Relaxed crystal structures

Ni2TeO6 (P42/mnm), relaxed in r2SCAN+U:
{"group": "P4_2/mnm", "cell": {"a": 4.526, "c": 8.892}, "sites": [["Te", "2a", 0, 0, 0], ["Ni", "4e", 0, 0, 0.3334], ["O", "4f", 0.3048, 0.3048, 0], ["O", "8j", 0.3085, 0.3085, 0.3329]]}

NiMo2O6 (P42/mnm), relaxed in r2SCAN+U:
{"group": "P4_2/mnm", "cell": {"a": 4.679, "c": 8.8}, "sites": [["Ni", "2a", 0, 0, 0], ["Mo", "4e", 0, 0, 0.3521], ["O", "4f", 0.2833, 0.2833, 0], ["O", "8j", 0.2806, 0.2806, 0.324]]}

NiTc2O6 (P42/mnm), relaxed in r2SCAN+U:
{"group": "P4_2/mnm", "cell": {"a": 4.563, "c": 9.108}, "sites": [["Ni", "2a", 0, 0, 0], ["Tc", "4e", 0, 0, 0.3338], ["O", "4f", 0.3081, 0.3081, 0], ["O", "8j", 0.2977, 0.2977, 0.3286]]}

NiMo2O6 (P42/mnm), relaxed in r2SCAN:
{"group": "P4_2/mnm", "cell": {"a": 4.666, "c": 8.765}, "sites": [["Ni", "2a", 0, 0, 0], ["Mo", "4e", 0, 0, 0.3517], ["O", "4f", 0.2822, 0.2822, 0], ["O", "8j", 0.2823, 0.2823, 0.3249]]}

NiRh2O6 (P42/mnm), relaxed in r2SCAN+U:
{"group": "P4_2/mnm", "cell": {"a": 4.449, "c": 9.175}, "sites": [["Ni", "2a", 0, 0, 0], ["Rh", "4e", 0, 0, 0.3324], ["O", "4f", 0.3056, 0.3056, 0], ["O", "8j", 0.3033, 0.3033, 0.3325]]}
